Relaxed point defects in CdZn2Mg2S5 (Cm)

Each is one defect in a periodic cell, named by the atoms that it adds and removes. Nearby atoms may have rearranged, and its site needn't be the most stable one. Unless it was free, the lattice is the bulk crystal's, which may come from another functional.

Zn in place of one S atom (Cd8Mg16S39Zn17, charge -4), loosely relaxed in r2SCAN+rVV10:
80
Lattice="-3.4223 9.8832 -6.4122 -3.4223 -9.8832 -6.4122 -13.674 0 -0.008" pbc="T T T"
Cd -18.145 0.002 -12.773
S -14.712 -2.093 -10.476
S -7.896 -2.029 -10.414
S -14.744 2.048 -10.445
S -7.911 2.03 -10.431
S -18.337 -0.002 -10.288
S -11.553 -0.001 -10.301
Mg -9.103 -3.997 -9.652
Mg -9.108 3.998 -9.654
Mg -15.947 -3.977 -9.623
Zn -12.581 -2.007 -9.586
Zn -5.707 -1.944 -9.553
Zn -5.723 1.936 -9.584
Zn -12.594 2.006 -9.596
Mg -15.95 3.969 -9.628
Cd -9.149 0 -9.447
Cd -15.942 -0.063 -9.154
S -15.893 -7.853 -7.257
S -12.451 -2.349 -7.311
S -5.758 2.137 -7.27
S -12.474 2.375 -7.326
S -9.066 -7.748 -7.229
S -16.083 -4.261 -7.195
S -9.106 -4.035 -7.198
S -5.681 -2.041 -7.237
S -9.132 4.059 -7.199
S -16.09 4.245 -7.194
S -12.613 5.944 -7.154
S -15.887 7.849 -7.248
S -9.062 7.766 -7.247
S -12.599 -5.926 -7.148
S -5.751 -5.836 -7.092
S -5.769 5.877 -7.075
S -9.195 -0.001 -6.963
Zn -15.44 -0.051 -6.796
Mg -4.546 -7.899 -6.495
Cd -4.196 0.147 -6.482
Mg -4.537 7.922 -6.479
Mg -11.339 -7.862 -6.416
Zn -14.823 -6.019 -6.362
Zn -7.962 -5.887 -6.384
Zn -11.305 -4.07 -6.406
Zn -4.584 -3.894 -6.382
Mg -14.787 -2.382 -6.351
Mg -7.96 -1.981 -6.431
Mg -8.015 2.003 -6.42
Mg -14.829 2.321 -6.387
Zn -4.601 3.945 -6.385
Zn -11.331 4.09 -6.41
Zn -7.982 5.907 -6.372
Zn -14.83 6.007 -6.354
Mg -11.335 7.872 -6.442
Cd -12.934 0.014 -6.269
Cd -15.907 -0.075 -4.266
S -7.964 -6.026 -4.06
S -11.345 -3.933 -4.059
S -11.369 3.913 -4.063
S -14.833 -6.094 -4.032
S -4.559 -3.867 -4.024
S -7.904 -2.142 -3.985
S -11.612 -0.004 -3.973
S -7.91 2.141 -3.979
S -4.569 3.864 -4.031
S -7.966 6.017 -4.047
S -14.833 6.073 -4.023
S -14.658 2.289 -3.86
S -14.605 -2.374 -3.835
S -4.859 0.008 -3.806
Cd -9.15 -0.003 -3.427
Mg -9.11 -4.072 -3.179
Zn -12.457 -2.034 -3.172
Zn -5.715 -1.982 -3.168
Zn -12.5 2.019 -3.183
Mg -9.13 4.064 -3.178
Mg -2.305 -4.138 -3.098
Zn -5.723 1.986 -3.145
Mg -2.303 4.1 -3.119
S -2.145 0.004 -0.95
S -8.951 0.008 -0.845
Cd -4.454 0.005 -0.038

Zn in place of one S atom (Cd8Mg16S39Zn17, charge +3, atomic moments summing to 0.5 μB), loosely relaxed in r2SCAN+rVV10:
80
Lattice="-3.4223 9.8832 -6.4122 -3.4223 -9.8832 -6.4122 -13.674 0 -0.008" pbc="T T T"
S -14.746 2.041 -10.459
S -14.713 -2.097 -10.362
S -7.904 -2.1 -10.363
S -7.867 2.066 -10.369
S -11.526 -0.028 -10.273
S -18.369 -0.009 -10.233
Zn -12.552 1.962 -9.669
Mg -15.982 3.985 -9.689
Mg -9.115 4.023 -9.677
Mg -9.145 -4.062 -9.587
Mg -15.966 -4.007 -9.575
Zn -12.517 -2.018 -9.588
Zn -5.724 -2.001 -9.605
Cd -15.898 -0.021 -9.562
Cd -9.092 0.015 -9.563
Zn -5.7 2.027 -9.571
S -9.128 -7.792 -7.308
S -16.001 -7.694 -7.339
S -12.531 -2.118 -7.251
S -5.698 -2.127 -7.3
S -5.658 2.11 -7.265
S -12.59 2.16 -7.326
S -12.718 6.014 -7.292
S -9.04 7.785 -7.283
S -12.659 -5.866 -7.187
S -5.8 -5.847 -7.153
S -16.061 -4.008 -7.151
S -16.083 4.055 -7.227
S -9.221 4.061 -7.221
S -5.812 5.779 -7.197
S -9.211 -4.053 -7.149
S -15.863 -0.025 -7.052
S -9.01 0.02 -7.03
Mg -11.385 -7.807 -6.474
Zn -11.428 -4.001 -6.469
Cd -11.469 0.036 -6.507
Mg -7.938 2.114 -6.453
Cd -8.006 -9.84 -6.399
Mg -4.57 -7.781 -6.369
Zn -14.87 -5.854 -6.415
Zn -8.018 -5.939 -6.437
Zn -4.61 -3.973 -6.405
Mg -14.802 -2.082 -6.374
Mg -7.962 -2.086 -6.434
Cd -4.637 -0.028 -6.409
Mg -14.858 2.055 -6.435
Zn -11.319 3.8 -6.381
Zn -8.024 5.893 -6.395
Zn -4.61 3.954 -6.348
Mg -11.236 7.797 -6.335
Mg -5.015 7.797 -6.258
Cd -14.789 -9.474 -6.218
Zn -14.682 5.469 -6.207
S -7.959 -6.104 -4.106
S -14.83 -6.037 -4.093
S -11.385 -3.897 -4.079
S -4.568 -3.863 -4.078
S -11.434 3.9 -4.093
S -7.978 6.027 -4.069
S -7.866 -2.114 -3.986
S -14.729 2.11 -4.015
S -7.839 2.189 -4.016
S -4.552 3.874 -4.045
S -14.826 6.01 -4.041
S -14.705 -2.09 -3.907
S -4.709 -0.009 -3.881
S -11.484 0.051 -3.894
Zn -12.483 -1.965 -3.57
Cd -8.963 0.075 -3.467
Mg -9.064 -4.121 -3.387
Cd -2.272 0.033 -3.251
Mg -2.304 -4.067 -3.234
Zn -5.664 -2.012 -3.202
Zn -12.561 2.036 -3.248
Zn -5.655 2.001 -3.218
Mg -2.304 4.011 -3.162
Mg -9.149 4.07 -3.223
Zn -10.592 -1.933 -1.5
S -9.081 -0.135 -0.805
S -2.138 0.029 -0.709

Zn in place of one S atom (Cd8Mg16S39Zn17, charge -1, atomic moments summing to 0.5 μB), relaxed in r2SCAN+rVV10:
80
Lattice="-3.4223 9.8832 -6.4122 -3.4223 -9.8832 -6.4122 -13.674 0 -0.008" pbc="T T T"
S -14.738 -2.064 -10.436
S -14.741 2.133 -10.43
S -7.882 2.107 -10.391
S -7.864 -2.1 -10.332
S -18.383 -0.004 -10.317
S -11.533 0.037 -10.313
Mg -9.136 -4.041 -9.654
Zn -12.541 -1.983 -9.68
Cd -15.948 0.039 -9.679
Cd -9.073 0.003 -9.668
Zn -12.561 2.042 -9.653
Mg -15.965 -4.002 -9.624
Zn -5.678 1.979 -9.614
Mg -9.146 4.05 -9.647
Mg -15.963 4.088 -9.616
Zn -5.668 -1.995 -9.548
Zn -15.499 7.591 -7.466
S -9.016 -7.8 -7.274
S -15.916 -7.684 -7.332
S -12.496 -2.098 -7.35
S -5.765 2.047 -7.28
S -12.559 2.192 -7.329
S -9.13 7.769 -7.284
S -12.608 -5.838 -7.245
S -16.017 -4.021 -7.172
S -9.172 -4.047 -7.212
S -5.67 -2.128 -7.213
S -16.13 3.78 -7.187
S -9.287 4.066 -7.196
S -5.778 5.818 -7.176
S -12.887 5.965 -7.162
S -5.767 -5.915 -7.069
S -15.845 -0.059 -7.133
S -8.979 -0.009 -7.132
Cd -11.43 0.068 -6.59
Zn -11.401 -3.981 -6.489
Zn -11.562 4.135 -6.478
Zn -8.01 5.902 -6.455
Mg -11.46 7.818 -6.47
Mg -4.479 -7.897 -6.409
Mg -11.314 -7.757 -6.449
Zn -14.805 -5.88 -6.409
Zn -8.004 -5.903 -6.379
Zn -4.556 -4.002 -6.393
Mg -14.758 -2.087 -6.44
Mg -7.961 -2.084 -6.411
Cd -4.585 -0.001 -6.384
Mg -14.787 1.968 -6.385
Mg -8.035 2.101 -6.43
Zn -4.656 3.888 -6.444
Cd -7.906 9.821 -6.445
Mg -4.242 7.579 -6.339
Zn -15.613 5.768 -6.038
S -11.42 -3.852 -4.183
S -14.815 -6.022 -4.072
S -11.491 0.157 -4.081
S -11.426 3.936 -4.135
S -4.568 3.855 -4.08
S -7.984 6.03 -4.109
S -8.019 -5.956 -4.045
S -4.548 -3.851 -4.046
S -14.676 -2.095 -4.026
S -7.9 -2.072 -3.975
S -14.741 2.046 -3.955
S -7.869 2.113 -4.001
S -4.659 0.004 -3.839
S -14.872 5.912 -3.842
Zn -12.435 -1.832 -3.322
Mg -9.149 4.048 -3.281
Mg -9.209 -3.976 -3.176
Mg -2.254 -4.019 -3.216
Zn -5.702 -1.992 -3.204
Cd -9.115 0.03 -3.212
Zn -5.687 2.005 -3.199
Zn -12.521 2.069 -3.247
Cd -2.204 -0.072 -3.143
Mg -2.335 3.928 -3.087
S -8.939 0.084 -0.699
S -1.998 -0.179 -0.614
Cd -11.486 -0.016 -0.156

Zn in place of one S atom (Cd8Mg16S39Zn17, charge -3, atomic moments summing to 0.4 μB), loosely relaxed in r2SCAN+rVV10:
80
Lattice="-3.4223 9.8832 -6.4122 -3.4223 -9.8832 -6.4122 -13.674 0 -0.008" pbc="T T T"
Cd -18.185 -0.002 -12.786
S -14.733 -2.08 -10.445
S -7.899 -2.024 -10.41
S -7.901 2.027 -10.415
S -14.739 2.071 -10.444
S -18.316 0.004 -10.291
S -11.547 -0.001 -10.326
Mg -9.11 -3.992 -9.651
Mg -9.112 3.994 -9.654
Mg -15.962 -3.991 -9.638
Zn -12.569 -2.005 -9.626
Zn -5.704 -1.929 -9.576
Zn -5.708 1.935 -9.578
Zn -12.576 1.998 -9.624
Mg -15.963 3.985 -9.637
Cd -9.152 0.002 -9.436
Cd -15.888 -0.007 -9.21
S -15.904 -7.82 -7.253
S -12.405 -2.324 -7.337
S -5.694 -2.069 -7.252
S -5.703 2.086 -7.253
S -12.429 2.324 -7.336
S -15.908 7.817 -7.252
S -9.078 -7.749 -7.224
S -16.073 -4.162 -7.188
S -9.108 -4.037 -7.195
S -9.118 4.038 -7.199
S -16.074 4.161 -7.187
S -12.612 5.909 -7.151
S -9.081 7.755 -7.226
S -12.606 -5.907 -7.149
S -5.748 -5.851 -7.096
S -5.755 5.859 -7.096
S -9.196 0.001 -6.955
Zn -15.466 -0.014 -6.791
Mg -4.552 -7.912 -6.471
Mg -4.554 7.916 -6.466
Mg -11.36 -7.865 -6.426
Zn -14.835 -5.976 -6.374
Zn -7.964 -5.892 -6.385
Zn -11.296 -4.074 -6.399
Zn -4.604 -3.919 -6.379
Mg -7.975 -1.981 -6.422
Cd -4.278 0.021 -6.448
Mg -7.984 1.987 -6.422
Zn -4.604 3.933 -6.379
Zn -11.309 4.071 -6.407
Zn -7.974 5.895 -6.39
Zn -14.837 5.974 -6.372
Mg -11.361 7.864 -6.427
Mg -14.653 -2.395 -6.333
Cd -12.903 -0.002 -6.269
Mg -14.68 2.376 -6.329
Cd -2.259 -0.002 -4.198
S -7.972 -6.021 -4.058
S -11.373 -3.911 -4.056
S -11.374 3.906 -4.062
S -7.969 6.016 -4.063
S -14.843 -6.072 -4.037
S -4.577 -3.862 -4.029
S -7.908 -2.138 -3.979
S -11.618 -0.001 -3.964
S -7.91 2.138 -3.978
S -4.579 3.863 -4.03
S -14.843 6.073 -4.035
S -14.653 -2.309 -3.869
S -14.657 2.306 -3.866
S -4.869 0.001 -3.787
Cd -9.149 -0.001 -3.418
Mg -9.125 -4.065 -3.183
Zn -12.488 -2.015 -3.17
Zn -12.49 2.013 -3.172
Mg -9.127 4.064 -3.183
Mg -2.323 -4.116 -3.119
Zn -5.732 -1.992 -3.138
Zn -5.734 1.994 -3.137
Mg -2.323 4.116 -3.12
S -2.139 0.001 -0.97
S -8.979 0 -0.836
Cd -4.455 0.002 -0.066

One Cd vacancy (Cd17Mg36S90Zn36, charge -2), relaxed in r2SCAN+rVV10:
179
Lattice="10.2593 -9.8832 6.4162 10.2593 9.8832 6.4162 -10.248 -9.8832 12.8145" pbc="T T T"
S -1.045 -2.106 2.435
S 2.092 -0.002 2.374
Cd 4.46 0.001 3.066
Mg 4.523 -4.018 3.177
Zn 1.19 -1.923 3.169
Mg 4.523 4.016 3.178
S 1.164 -2.126 5.532
S 8.007 2.123 5.55
S 4.488 -4.055 5.644
S -2.368 -4.04 5.646
S 8.008 -2.123 5.552
S 4.482 4.053 5.645
S 1.051 -5.853 5.651
S 7.922 -5.878 5.671
S 4.689 -0.001 5.668
S 7.92 5.877 5.669
Cd 2.26 0.001 6.35
Mg 9.284 -7.832 6.396
Zn -1.169 -5.904 6.418
Zn 5.705 -5.917 6.411
Zn 2.264 -3.977 6.398
Zn 9.107 -3.995 6.413
Mg -1.105 -2.079 6.388
Mg 5.715 -2.069 6.371
Cd 9.08 0.001 6.408
Mg 5.714 2.069 6.37
Zn 9.104 3.995 6.411
Mg 9.281 7.832 6.397
S 2.256 -3.876 8.748
S 9.215 -7.773 8.849
S -1.169 -6.024 8.76
S 5.672 -6.011 8.762
S 12.511 -6.014 8.757
S 9.091 -3.86 8.764
S -1.054 -2.098 8.828
S 5.785 -2.091 8.816
S 5.787 2.091 8.815
S 9.093 3.864 8.762
S 12.511 6.013 8.759
S 2.365 -7.796 8.85
S 12.632 -2.094 8.86
S 2.128 0 8.913
S 12.628 2.092 8.859
S 5.562 -9.885 8.969
S 8.976 0.001 8.957
Cd 1.16 -9.886 9.631
Cd 8.045 -9.881 9.581
Zn 11.453 -7.961 9.579
Zn -2.314 -7.883 9.638
Zn 4.566 -7.882 9.626
Mg -5.728 -5.883 9.624
Mg 1.11 -5.855 9.611
Mg 7.958 -5.858 9.603
Mg -2.304 -4.033 9.61
Mg 4.535 -4.02 9.604
Mg 11.376 -4.047 9.604
Zn 1.143 -2.002 9.609
Zn 7.969 -2 9.625
Zn 14.832 -2.007 9.635
Cd 4.575 0.001 9.585
Cd 11.429 -0.002 9.622
Zn 7.975 2.006 9.622
Zn 14.828 2.002 9.631
Mg 4.534 4.019 9.605
Mg 11.377 4.047 9.606
Mg 7.958 5.86 9.602
S 11.422 -7.759 11.945
S 1.174 -2.117 11.937
S 4.578 -12.003 11.965
S -2.269 -7.754 11.965
S 4.577 -7.762 11.963
S 7.987 -2.115 11.963
S 14.84 -2.109 11.97
S 7.986 2.118 11.96
S 14.84 2.108 11.968
S 8.104 -9.883 12.143
S -5.766 -5.839 12.067
S 1.061 -5.844 12.062
S 7.894 -5.841 12.064
S -2.347 -4.024 12.06
S 4.483 -4.031 12.059
S 11.315 -4.031 12.065
S 4.683 0.001 12.119
S 4.479 4.031 12.059
S 1.25 -9.884 12.169
S 11.511 0.001 12.168
S 18.372 0.001 12.183
S -5.684 -9.883 12.274
Zn 5.676 -13.873 12.838
Mg 2.3 -11.965 12.83
Cd -1.215 -9.885 12.814
Cd 5.67 -9.882 12.817
Mg -4.585 -7.871 12.807
Mg 2.299 -7.802 12.828
Mg 9.154 -7.803 12.804
Zn -1.167 -5.902 12.832
Zn 5.677 -5.894 12.839
Zn 12.516 -5.91 12.818
Zn 2.263 -3.975 12.844
Zn 9.098 -3.977 12.831
Zn 15.96 -3.971 12.826
Mg -1.088 -2.077 12.838
Mg 5.711 -2.064 12.848
Mg 12.566 -2.078 12.829
Cd 2.252 -0.002 12.842
Cd 9.065 0.002 12.836
Cd 15.946 0 12.839
Mg 5.71 2.067 12.846
Mg 12.565 2.08 12.828
S 2.261 -15.904 15.166
S -1.151 -13.754 15.175
S 5.676 -13.768 15.178
S 9.207 -7.785 15.244
S -1.148 -6.009 15.173
S 5.675 -6.002 15.179
S 12.514 -6.008 15.168
S 2.266 -3.862 15.17
S 9.089 -3.859 15.174
S 15.931 -3.876 15.178
S -4.455 -11.976 15.256
S 2.376 -11.982 15.263
S -4.452 -7.79 15.255
S 2.373 -7.787 15.262
S -1.019 -2.094 15.261
S 5.763 -2.051 15.273
S 12.628 -2.09 15.267
S 2.127 0.003 15.341
S 5.762 2.052 15.271
S -1.266 -9.883 15.362
S 5.563 -9.886 15.362
S 8.97 0.002 15.379
Mg 1.125 -13.931 16.035
Zn -2.282 -11.882 16.03
Zn 4.573 -11.896 16.04
Cd 1.179 -9.885 16.035
Cd 8.019 -9.882 16.024
Zn -2.276 -7.879 16.026
Zn 4.569 -7.878 16.038
Zn 11.403 -7.883 16.028
Mg 7.955 -5.851 16.026
Mg 1.128 -5.834 16.036
Mg -2.281 -4.013 16.032
Mg 4.535 -4.001 16.043
Mg 11.368 -4.028 16.025
Zn 14.83 -2.007 16.046
Zn 7.948 -1.997 16.053
Zn 1.174 -1.993 16.159
Cd 4.51 0.001 16.238
S 1.271 -17.776 18.408
S 4.6 -11.996 18.372
S 4.599 -7.77 18.371
S 11.429 -7.772 18.354
S 7.99 -2.131 18.381
S 1.271 -1.988 18.414
S 1.078 -13.921 18.48
S 7.913 -5.856 18.476
S 1.077 -5.845 18.481
S 4.493 -4.044 18.485
S 11.321 -4.04 18.476
S 1.281 -9.884 18.576
S 8.12 -9.885 18.562
Zn 2.226 -15.89 19.197
Zn 5.686 -13.878 19.246
Mg 2.321 -11.975 19.236
Mg 2.319 -7.792 19.235
Zn 5.685 -5.888 19.245
Zn 2.224 -3.877 19.2
Mg 5.674 -2.013 19.224
Cd 5.682 -9.882 19.25
Mg 9.165 -7.807 19.251
Zn 12.513 -5.914 19.255
Zn 9.097 -3.98 19.251
S 5.696 -13.753 21.591
S 5.695 -6.016 21.59
S 9.231 -7.788 21.673
S 5.585 -9.884 21.789
Mg 7.975 -5.866 22.449
Cd 8.055 -9.885 22.462
Zn 11.419 -7.887 22.567
